Relaxed surfaces of SiB3 (Imma)

Miller indices refer to the conventional cell with roughly a = 8.4 Å, b = 12.6 Å, c = 6.2 Å. A slab's termination, or an adsorbate's site, needn't be the most stable one. Unless it was free, the lattice is the bulk crystal's, which may come from another functional.

A (110) slab (72 B and 24 Si atoms), relaxed in r2SCAN+rVV10 with the first 40 atoms held:
96
Lattice="6.1994 0 0 3.0997 7.5361 0 0 0 34.2097" pbc="T T F"
Si 6.183 7.429 12.965
B 2.137 4.989 13.097
B 4.062 5.021 13.119
B 3.084 6.479 13.444
B 6.184 2.838 13.813
B 7.162 4.295 14.138
B 5.237 4.328 14.16
Si 3.084 1.887 14.292
B 1.387 2.724 14.85
B 4.782 2.778 14.885
Si 8.906 7.354 15.24
B 6.184 1.811 15.354
B 6.215 5.191 15.379
Si 6.593 7.185 15.494
B 7.617 4.224 15.848
B 4.812 4.278 15.884
Si 3.116 5.115 16.441
B 5.237 2.707 16.595
B 7.162 2.674 16.573
B 6.215 4.165 16.921
B 3.115 0.523 17.289
B 2.137 1.981 17.615
B 4.062 2.014 17.637
Si 3.116 7.109 17.769
B 1.713 0.41 18.326
B 4.517 0.464 18.361
Si 6.593 5.04 18.716
B 6.215 7.033 18.831
B 3.084 2.877 18.855
Si 2.707 4.87 18.97
B 1.682 1.91 19.325
B 4.487 1.964 19.36
Si 6.183 2.801 19.917
B 2.137 0.36 20.049
B 4.062 0.393 20.071
B 3.084 1.85 20.397
B 3.084 5.745 20.765
B 4.062 7.203 21.091
B 8.337 7.236 21.113
Si 6.183 4.795 21.245
B 6.179 7.397 7.01
B 3.901 1.219 7.242
B 2.309 1.24 7.27
Si 3.095 6.249 7.725
B 4.743 7.32 7.935
B 7.642 7.278 7.86
Si 5.873 4.335 8.333
B 3.128 2.265 8.399
B 6.214 6.327 8.405
Si 3.553 4.199 8.532
B 4.587 1.301 8.835
B 1.706 1.339 8.902
Si 6.255 2.298 9.283
B 5.287 7.318 9.64
B 7.183 7.291 9.595
B 3.155 1.242 9.921
B 3.154 5.147 10.336
B 4.094 6.643 10.698
B 8.362 6.609 10.658
Si 6.204 4.183 10.819
B 7.918 5.036 11.355
B 4.536 5.094 11.432
Si 3.536 2.135 11.728
B 3.125 4.123 11.875
B 3.098 7.526 11.895
Si 5.855 1.994 12.004
B 7.888 6.543 12.362
B 4.49 6.593 12.421
B 4.49 5.631 21.789
B 7.888 5.682 21.847
Si 2.755 2.694 22.206
B 6.225 0.565 22.335
B 3.098 4.699 22.315
Si 6.635 2.553 22.482
B 4.536 7.13 22.778
B 7.918 7.189 22.854
Si 3.104 0.505 23.391
B 4.094 5.581 23.512
B 8.362 5.615 23.552
B 3.154 7.077 23.873
B 6.254 3.446 24.289
B 5.287 4.906 24.569
B 7.183 4.934 24.615
Si 3.155 2.39 24.927
B 4.805 3.349 25.307
B 1.487 3.387 25.375
Si 0.454 0.489 25.678
B 6.228 2.423 25.811
B 6.214 5.897 25.805
Si 2.773 0.353 25.877
B 4.743 4.904 26.274
B 7.642 4.946 26.35
Si 3.095 5.975 26.485
B 5.409 3.448 26.939
B 7 3.469 26.967
B 6.179 4.827 27.2

A (010) slab (96 B and 32 Si atoms), relaxed in r2SCAN+rVV10 with the first 48 atoms held:
128
Lattice="8.3523 0 0 0 12.3988 0 0 0 25.0687" pbc="T T F"
B 0.926 3.115 10.212
B 7.426 3.115 10.212
B 3.25 6.184 10.212
B 5.102 6.184 10.212
B 0.926 9.315 10.212
B 7.426 9.315 10.212
B 3.25 12.383 10.212
B 5.102 12.383 10.212
Si 0 0.016 10.738
Si 4.176 3.084 10.738
Si 0 6.215 10.738
Si 4.176 9.283 10.738
Si 1.935 3.493 11.936
Si 6.417 3.493 11.936
Si 2.241 5.806 11.936
Si 6.111 5.806 11.936
Si 1.935 9.692 11.936
Si 6.417 9.692 11.936
Si 2.241 12.006 11.936
Si 6.111 12.006 11.936
Si 0 0.016 13.133
Si 4.176 3.084 13.133
Si 0 6.215 13.133
Si 4.176 9.283 13.133
B 0.926 3.115 13.659
B 7.426 3.115 13.659
B 3.25 6.184 13.659
B 5.102 6.184 13.659
B 0.926 9.315 13.659
B 7.426 9.315 13.659
B 3.25 12.383 13.659
B 5.102 12.383 13.659
B 4.176 1.387 14.139
B 0 1.713 14.139
B 4.176 7.586 14.139
B 0 7.912 14.139
B 0 4.517 14.203
B 4.176 4.782 14.203
B 0 10.717 14.203
B 4.176 10.981 14.203
B 2.714 0.962 15.052
B 5.639 0.962 15.052
B 1.462 2.137 15.052
B 6.89 2.137 15.052
B 2.714 7.162 15.052
B 5.639 7.162 15.052
B 1.462 8.337 15.052
B 6.89 8.337 15.052
Si 7.389 12.396 7.04
Si 0.983 6.201 7.131
Si 5.185 9.269 7.149
Si 5.187 3.136 7.167
B 3.592 0.015 7.418
B 0.701 3.053 7.444
B 7.289 3.149 7.399
B 3.191 6.219 7.37
B 7.295 9.217 7.405
B 0.703 9.313 7.44
B 5.335 0.016 7.454
B 4.988 6.221 7.451
B 0.017 4.53 7.827
B 4.205 4.785 7.828
B 8.204 10.713 7.813
B 4.353 10.979 7.823
B 4.355 1.44 7.879
B 8.2 1.663 7.857
B 4.207 7.643 7.884
B 0.019 7.849 7.887
B 2.766 11.45 8.645
B 2.766 0.949 8.678
B 1.443 2.088 8.684
B 1.444 3.995 8.737
B 1.443 10.31 8.65
B 6.897 4.149 8.808
B 2.725 5.173 8.757
B 5.627 5.284 8.782
B 5.63 7.117 8.82
B 2.726 7.229 8.795
B 6.899 8.249 8.848
B 1.447 8.407 8.773
B 5.679 0.991 8.923
B 6.876 2.176 8.891
B 6.877 10.221 8.856
B 5.676 11.401 8.886
B 4.162 1.393 9.726
B 0.02 1.706 9.715
B 0.013 4.525 9.684
B 4.172 4.775 9.68
B 4.174 7.59 9.739
B 0.017 7.908 9.742
B 0.021 10.726 9.659
B 4.161 10.973 9.669
B 1.468 4.051 15.078
B 6.884 4.051 15.078
B 2.708 5.248 15.078
B 5.644 5.248 15.078
B 1.458 10.253 15.137
B 6.893 10.253 15.138
B 2.717 11.445 15.137
B 5.635 11.446 15.138
B 4.176 1.491 15.893
B 0 7.808 15.893
B 0 1.656 15.963
B 0 4.502 15.953
B 4.177 4.797 15.953
B 4.176 7.642 15.963
B 8.351 10.659 16.08
B 4.176 11.039 16.08
B 3.281 0.114 16.524
B 5.071 0.114 16.525
B 0.908 3.092 16.494
B 7.444 3.092 16.494
B 3.268 6.207 16.494
B 5.086 6.207 16.494
B 0.894 9.186 16.524
B 7.457 9.185 16.525
Si 4.173 3.158 17.015
Si 0.001 6.141 17.015
Si 4.175 9.352 17.181
Si -0.001 12.346 17.181
Si 1.961 0.881 17.867
Si 6.39 0.879 17.871
Si 2.213 8.421 17.867
Si 6.137 8.42 17.869
Si 2.162 3.253 18.118
Si 6.186 3.256 18.112
Si 2.014 6.047 18.116
Si 6.341 6.044 18.115

A (011) slab (48 B and 16 Si atoms), relaxed in r2SCAN+rVV10 with the first 23 atoms held:
64
Lattice="8.1487 0 0 -3.8682 7.1721 0 0 0 24.8358" pbc="T T F"
B 7.16 0.59 10.656
Si 4.292 2.302 10.933
B -0.586 3.51 10.924
B 1.028 4.25 10.948
B 0.913 6.022 10.924
B -1.775 4.844 11.138
B -0.826 6.435 11.138
B 0.39 3.552 12.418
B 1.339 5.143 12.418
Si 7.289 0.513 12.622
B -1.349 3.965 12.632
B -1.464 5.737 12.608
B 0.15 6.477 12.632
B 4.421 2.225 12.9
B -0.088 4.916 13.434
Si 1.055 1.98 13.52
Si 3.039 5.303 13.52
B 4.213 0.646 13.685
B 5.82 1.39 13.671
B 5.712 3.158 13.685
Si -2.884 6.584 13.683
B 3.043 1.969 13.945
B 3.992 3.559 13.945
Si -2.195 6.748 6.661
B 3.894 4.324 7.059
B 2.579 5.246 7.069
B 1.127 4.537 7.217
B 6.912 0.914 7.619
B 2.469 3.651 7.659
Si 3.396 0.515 7.916
B 1.062 2.976 7.888
Si 5.605 3.996 7.901
B 0.181 0.115 8.096
Si -0.569 5.242 8.05
B 2.774 6.529 8.129
B 5.394 0.652 8.375
B -0.064 1.899 8.361
B 6.306 2.217 8.457
B 3.774 6.465 9.595
B 0.416 0.866 9.702
Si 2.368 3.294 9.799
B 5.749 1.425 9.926
B 2.007 6.845 9.87
Si 2.421 0.829 10.024
B -0.811 2.173 9.96
Si 4.68 4.684 9.973
B -0.332 5.058 10.102
B 5.27 0.629 15.177
B 6.229 2.235 15.178
B 3.514 1.053 15.433
B 5.022 3.579 15.435
B 3.348 2.864 15.484
Si 0.187 4.752 15.474
B -2.681 6.462 15.52
Si 0.071 2.235 15.637
Si 2.346 6.048 15.638
B 4.755 2.025 15.971
B 2.411 0.168 16.339
B 5.277 4.969 16.341
B -1.317 5.649 16.359
B 0.727 0.585 16.595
B 4.11 6.253 16.596
Si 1.96 3.691 16.845
B -2.5 6.355 17.321

A (121) slab (72 B and 24 Si atoms), relaxed in r2SCAN+rVV10:
96
Lattice="8.1487 0 0 -1.9223 10.2224 0 0 0 24.4237" pbc="T T F"
B 3.775 5.815 6.934
B 4.477 0.429 6.975
B 5.075 1.901 7.045
Si 0.779 4.099 6.999
B 4.319 7.43 7.125
Si 5.435 9.228 7.068
B 3.49 1.673 7.173
B 2.662 6.955 7.176
Si -0.967 5.52 7.506
Si -0.335 8.995 7.494
B 6.024 0.577 7.72
B 2.353 5.353 7.761
B 5.214 5.951 7.837
B 3.093 0.15 7.962
B 4.196 2.973 8.153
B 3.974 4.671 8.24
B 3.154 8.086 8.383
B 2.846 9.717 8.419
B 5.86 2.259 8.529
B 2.873 1.755 8.771
B 1.976 6.799 8.768
B 4.818 7.444 8.81
Si 7.313 3.56 8.985
Si -0.002 6.972 9.039
Si 6.365 8.623 9.285
B 5.617 0.782 9.515
B 2.912 5.408 9.523
B 3.825 0.398 9.602
Si 1.161 2.402 9.579
B 4.636 5.872 9.59
B 4.408 2.065 9.681
B 3.356 7.079 9.815
Si 1.935 4.188 10.843
B 6.992 4.536 10.757
B 6.097 9.708 10.83
B 6.725 0.672 10.867
B 0.331 1.154 10.911
B 5.716 5.762 10.935
B -0.717 6.244 10.879
Si 1.294 9.858 11.401
Si 4.223 3.019 11.451
Si 3.224 8.076 11.524
B 0.268 4.94 11.741
B -0.678 10.053 11.826
B 5.63 4.305 11.934
B 4.684 9.419 11.856
B 7.429 1.985 12.097
B 6.466 7.105 12.129
B 7.248 3.688 12.294
B 6.284 8.808 12.326
B -0.065 6.488 12.49
B 6.243 0.74 12.598
B 0.88 1.374 12.568
B 5.297 5.853 12.683
Si 2.341 2.717 12.9
Si 4.271 0.935 13.023
Si 1.342 7.774 12.973
B 6.281 4.549 13.545
B -0.152 5.031 13.488
B 5.233 9.639 13.513
B 7.617 1.085 13.594
Si 3.63 6.605 13.581
B -1.16 10.121 13.557
B 6.721 6.257 13.667
B 2.208 3.714 14.609
B 1.156 8.728 14.743
B 3.662 0.172 14.822
B 0.929 4.921 14.834
Si 4.403 8.391 14.845
B 2.653 5.385 14.901
B -0.053 10.011 14.909
Si 7.348 2.17 15.138
Si 5.566 3.821 15.384
Si 6.401 7.233 15.438
B 0.747 3.349 15.613
B 3.589 3.994 15.655
B 2.691 9.038 15.653
B -0.296 8.534 15.895
B 2.719 1.076 16.005
B 2.411 2.707 16.041
B 1.591 6.122 16.183
B 1.369 7.82 16.271
B 4.394 0.42 16.462
B 0.351 4.842 16.586
B 3.211 5.44 16.662
B -0.46 10.216 16.704
Si 5.899 1.798 16.93
Si 6.531 5.273 16.918
B 2.902 3.838 17.248
B 1.246 3.363 17.299
B 2.074 9.12 17.251
B 3.01 0.141 17.449
Si 0.129 1.565 17.356
Si 4.786 6.694 17.424
B 0.49 8.892 17.378
B 1.79 4.978 17.49

A (211) slab (96 B and 32 Si atoms), relaxed in r2SCAN+rVV10:
128
Lattice="8.1487 0 0 -0.8482 11.9393 0 0 0 27.0491" pbc="T T F"
B 7.121 3.803 7.393
Si 0.896 7.022 7.434
B 1.689 11.603 7.358
B 2.068 10.038 7.456
B 0.509 3.043 7.645
B 1.003 0.083 7.722
B 2.67 6.047 7.698
B 5.83 2.75 7.823
Si 2.218 3.993 7.8
Si 7.219 5.725 7.81
B -0.005 1.375 7.886
B 1.031 8.903 7.989
B -0.117 10.218 7.982
Si 6.11 9.737 8.193
B 6.451 1.269 8.253
B 4.045 6.749 8.504
B 7.319 2.684 8.71
B 2.727 11.112 8.745
Si 4.741 11.546 8.819
Si 4.338 3.523 8.858
B 2.339 0.369 8.965
B 5.775 6.439 9.032
B 5.188 8.106 8.98
B 2.341 9.428 9.11
Si 1.246 5.575 9.377
B 0.028 11.302 9.405
B 3.463 8.2 9.54
B 4.478 5.399 9.632
B 0.633 9.568 9.586
Si 2.485 2.213 9.684
B 3.036 6.448 9.879
B 1.601 10.987 10.173
B 7.571 3.16 10.294
B 6.162 7.512 10.433
Si 7.494 0.02 10.52
B 4.759 8.574 10.656
B 0.452 4.453 10.839
B 5.76 5.819 10.762
B 1.015 2.798 10.937
Si -0.322 8.533 11.043
B 6.851 4.576 11.234
B 3.382 7.521 11.189
Si 4.388 2.446 11.335
B 4.027 5.866 11.287
Si 4.958 10.468 11.328
B 7.74 1.794 11.384
B 6.362 2.862 11.54
B 5.015 7.251 11.81
B 1.85 11.429 11.819
B 1.363 3.867 12.296
Si 1.946 8.21 12.349
B 3.705 0.851 12.418
Si 3.353 4.267 12.363
B -0.015 4.948 12.422
B 3.488 11.16 12.489
B 0.875 2.154 12.566
Si 7.128 10.147 12.588
B 1.966 0.887 12.917
B 6.719 3.928 12.889
B 7.296 2.261 13.009
Si 0.127 6.815 12.995
B 2.108 10.101 12.969
B 0.678 11.119 13.162
B 5.196 7.736 13.453
B 0.158 3.63 13.596
B 4.676 0.246 13.887
B 6.207 9.104 14.04
B 3.247 1.264 14.08
Si 5.228 4.55 14.054
B 3.388 10.478 14.132
B 6.784 7.437 14.16
Si 6.375 1.218 14.461
B 4.479 9.211 14.483
B 1.867 0.206 14.561
B 5.37 6.418 14.627
B 1.65 10.515 14.631
Si 3.409 3.156 14.7
Si 2.001 7.099 14.686
B 3.992 7.498 14.753
B 0.34 4.115 15.239
B 2.656 11.875 15.23
B 7.141 8.504 15.509
Si 0.396 0.898 15.721
Si 0.967 8.92 15.714
B 5.764 9.572 15.665
B 1.327 5.5 15.762
B 6.653 6.79 15.815
B 1.973 3.844 15.86
Si 5.677 2.833 16.006
B 4.34 8.568 16.112
B 4.902 6.912 16.21
B 7.744 5.546 16.287
B 0.596 2.791 16.393
Si 6.009 11.346 16.529
B 7.341 3.853 16.616
B 5.932 8.206 16.755
B 3.754 0.379 16.876
B 2.318 4.917 17.17
B 0.877 5.966 17.417
Si 2.87 9.152 17.365
B 4.722 1.798 17.463
B 1.891 3.166 17.509
B 5.327 0.063 17.644
Si 4.109 5.791 17.672
B 3.013 1.937 17.939
B 7.728 4.926 18.017
B 0.167 3.259 18.069
B 3.015 10.997 18.084
Si 1.017 7.842 18.191
Si -0.234 11.759 18.23
B 2.628 0.254 18.304
B 6.184 8.682 18.339
B 1.31 4.616 18.545
B 7.053 10.097 18.796
Si 7.393 1.629 18.856
B 5.471 1.147 19.067
B 4.324 2.462 19.06
Si 6.285 5.64 19.239
Si 3.137 7.373 19.25
B -0.476 8.616 19.226
B 5.359 9.991 19.163
B 4.352 11.283 19.327
B 2.684 5.318 19.351
B 4.846 8.323 19.404
B 3.286 1.327 19.594
Si 4.459 4.343 19.615
B 6.382 7.563 19.656
B 2.817 11.702 19.691
